Relaxed crystal structures

LiGaGe2O6 (C2/c), relaxed in r2SCAN+U:
{"group": "C2/c", "cell": {"a": 9.559, "b": 8.721, "c": 5.189, "beta": 102.49}, "sites": [["Li", "4e", 0, 0.233, 0.25], ["Ga", "4e", 0, 0.5978, 0.25], ["Ge", "8f", 0.2003, 0.0938, 0.7845], ["O", "8f", 0.1104, 0.4202, 0.1225], ["O", "8f", 0.1223, 0.2565, 0.6299], ["O", "8f", 0.1393, 0.0657, 0.0797]]}

LiFeGe2O6 (C2/c), relaxed in r2SCAN+U:
{"group": "C2/c", "cell": {"a": 10.215, "b": 8.601, "c": 5.544, "beta": 110.65}, "sites": [["Li", "4e", 0, 0.2249, 0.25], ["Fe", "4e", 0, 0.5951, 0.25], ["Ge", "8f", 0.2131, 0.093, 0.7459], ["O", "8f", 0.1033, 0.4084, 0.1463], ["O", "8f", 0.1413, 0.0295, 0.4217], ["O", "8f", 0.1439, 0.2773, 0.714]]}
